Relaxed structures: Pm-3m LaPd3(111) on Fm-3m Au(111)

3 cells of LaPd3(111) on 13 of Au(111), with [11-2] along [3-41]; the film is strained by +2.3% and +2.3% in the plane and −1.9% along its normal. The learned potential PET-MAD placed the film on the substrate, for up to three pairs of terminations. DFT then relaxed up to 6 Å on each side of the interface, with the rest of the substrate held and the rest of the film rigid, and the same atoms of each slab alone.

The interface (65 Au, 15 La and 45 Pd atoms), relaxed in r2SCAN+rVV10:
125
Lattice="-2.9074 10.0714 0 -7.2684 -7.5535 0 0 0 35.84" pbc="T T F"
Au -7.267 -5.878 7.125
Au -5.813 -3.36 7.125
Au -7.267 -0.842 7.125
Au -4.359 -0.842 7.125
Au -1.452 -0.842 7.125
Au -8.721 1.676 7.125
Au -5.813 1.676 7.125
Au -2.906 1.676 7.125
Au -7.267 4.194 7.125
Au -4.359 4.194 7.125
Au -1.452 4.194 7.125
Au -5.813 6.711 7.125
Au -2.906 6.711 7.125
Au -5.814 -5.04 9.552
Au -7.268 -2.522 9.552
Au -4.361 -2.522 9.552
Au -8.722 -0.004 9.552
Au -5.814 -0.004 9.552
Au -2.907 -0.004 9.552
Au -7.268 2.514 9.552
Au -4.361 2.514 9.552
Au -1.454 2.514 9.552
Au -5.814 5.032 9.552
Au -2.907 5.032 9.552
Au -4.361 7.549 9.552
Au -2.907 10.067 9.552
Au -7.268 -4.196 11.923
Au -4.361 -4.196 11.923
Au -8.722 -1.679 11.923
Au -5.815 -1.679 11.923
Au -2.907 -1.679 11.923
Au -7.268 0.839 11.923
Au -4.361 0.839 11.923
Au -1.454 0.839 11.923
Au -8.722 3.357 11.923
Au -5.815 3.357 11.923
Au -2.907 3.357 11.923
Au -4.361 5.875 11.923
Au -2.907 8.393 11.923
Au -1.533 -0.88 14.239
Au -5.797 1.755 14.246
Au -1.367 4.161 14.218
Au -7.257 -5.941 14.292
Au -5.789 -3.341 14.297
Au -4.417 -0.82 14.312
Au -8.686 1.671 14.338
Au -2.899 1.676 14.284
Au -7.268 4.192 14.305
Au -4.303 4.246 14.294
Au -5.787 6.695 14.294
Au -2.895 6.771 14.324
Au -7.279 -0.839 14.353
Au -0.227 -0.214 16.606
Au -2.547 5.031 16.563
Au -5.842 -5.026 16.66
Au -4.266 -2.552 16.678
Au -3.064 0.016 16.689
Au -5.874 0.315 16.657
Au -1.37 2.434 16.667
Au -4.248 2.69 16.663
Au -5.821 5.008 16.702
Au -7.027 -2.458 16.838
Au -8.685 0.031 16.816
Au -7.38 2.64 16.848
Au -4.355 7.366 16.897
La -6.631 -6.758 19.244
Pd -5.867 -3.851 19.157
Pd -3.106 -3.158 19.169
Pd -8.234 -1.703 19.175
La -5.167 -0.991 19.237
Pd -2.205 -0.024 19.237
Pd -7.378 1.05 19.151
Pd -4.361 1.852 19.22
Pd -6.742 4.172 19.184
La -3.819 4.899 19.221
Pd -2.923 7.912 19.197
Pd -1.686 2.786 19.299
La -7.64 -3.453 21.514
Pd -4.721 -2.648 21.547
La -1.807 -1.804 21.51
Pd -6.916 -0.538 21.529
Pd -9.062 1.554 21.534
La -6.174 2.387 21.502
Pd -5.465 5.336 21.543
Pd -2.556 6.189 21.54
Pd -5.439 -5.547 21.552
Pd -3.984 0.288 21.566
Pd -1.068 1.143 21.58
Pd -3.295 3.247 21.571
Pd -7.146 -5.153 23.894
La -4.239 -4.312 23.895
Pd -6.418 -2.213 23.894
Pd -3.511 -1.374 23.895
Pd -0.604 -0.534 23.894
La -8.6 -0.116 23.895
Pd -5.693 0.722 23.894
La -2.785 1.563 23.895
Pd -7.872 2.822 23.895
Pd -4.965 3.662 23.894
Pd -2.058 4.501 23.895
Pd -4.239 6.596 23.894
La -6.665 -6.827 26.257
Pd -5.985 -3.879 26.253
Pd -2.99 -3.008 26.252
Pd -8.101 -1.842 26.252
La -5.211 -0.952 26.257
Pd -2.286 -0.164 26.252
Pd -7.351 1.189 26.252
Pd -4.531 1.996 26.253
Pd -1.536 2.867 26.252
Pd -6.647 4.033 26.252
La -3.757 4.923 26.257
Pd -3.078 7.871 26.253
Pd -5.423 -5.54 28.518
Pd -4.713 -2.662 28.514
Pd -6.947 -0.516 28.516
Pd -3.97 0.335 28.518
Pd -1.132 1.162 28.516
Pd -9.074 1.534 28.514
Pd -3.26 3.213 28.514
Pd -5.493 5.359 28.516
Pd -2.516 6.21 28.518
La -7.631 -3.462 28.697
La -1.816 -1.783 28.697
La -6.177 2.413 28.697

The strained slab of Pm-3m LaPd3(111) alone (15 La and 45 Pd atoms), relaxed in r2SCAN+rVV10:
60
Lattice="-2.9074 10.0714 0 -7.2684 -7.5535 0 0 0 23.04" pbc="T T F"
La -6.639 -6.838 6.69
La -5.185 -0.963 6.69
La -3.732 4.912 6.69
Pd -5.879 -3.911 6.913
Pd -3.061 -3.113 6.918
Pd -8.121 -1.735 6.918
Pd -2.305 -0.056 6.919
Pd -7.422 1.083 6.918
Pd -4.425 1.963 6.913
Pd -1.607 2.762 6.919
Pd -6.667 4.141 6.919
Pd -2.972 7.839 6.913
Pd -5.481 -5.608 9.167
La -7.631 -3.478 9.165
Pd -4.736 -2.597 9.166
La -1.816 -1.799 9.165
Pd -6.847 -0.555 9.167
Pd -4.027 0.267 9.167
Pd -1.032 1.124 9.167
Pd -9.097 1.6 9.166
La -6.177 2.397 9.165
Pd -3.282 3.278 9.166
Pd -5.394 5.32 9.167
Pd -2.573 6.142 9.167
Pd -7.141 -5.161 11.523
La -4.233 -4.32 11.524
Pd -6.413 -2.221 11.523
Pd -3.506 -1.382 11.525
Pd -0.598 -0.542 11.523
La -8.595 -0.123 11.524
Pd -5.687 0.714 11.523
La -2.78 1.555 11.524
Pd -7.867 2.814 11.525
Pd -4.959 3.654 11.523
Pd -2.052 4.493 11.525
Pd -4.233 6.589 11.523
La -6.659 -6.835 13.886
Pd -5.979 -3.886 13.883
Pd -2.984 -3.016 13.881
Pd -8.095 -1.85 13.882
La -5.205 -0.96 13.886
Pd -2.28 -0.172 13.882
Pd -7.345 1.181 13.881
Pd -4.526 1.988 13.883
Pd -1.53 2.859 13.881
Pd -6.641 4.025 13.882
La -3.752 4.915 13.886
Pd -3.072 7.863 13.883
Pd -5.418 -5.548 16.147
Pd -4.708 -2.67 16.144
Pd -6.941 -0.524 16.146
Pd -3.964 0.327 16.147
Pd -1.127 1.155 16.146
Pd -9.069 1.526 16.144
Pd -3.254 3.205 16.144
Pd -5.488 5.351 16.146
Pd -2.51 6.202 16.147
La -7.625 -3.47 16.326
La -1.811 -1.791 16.326
La -6.172 2.405 16.326
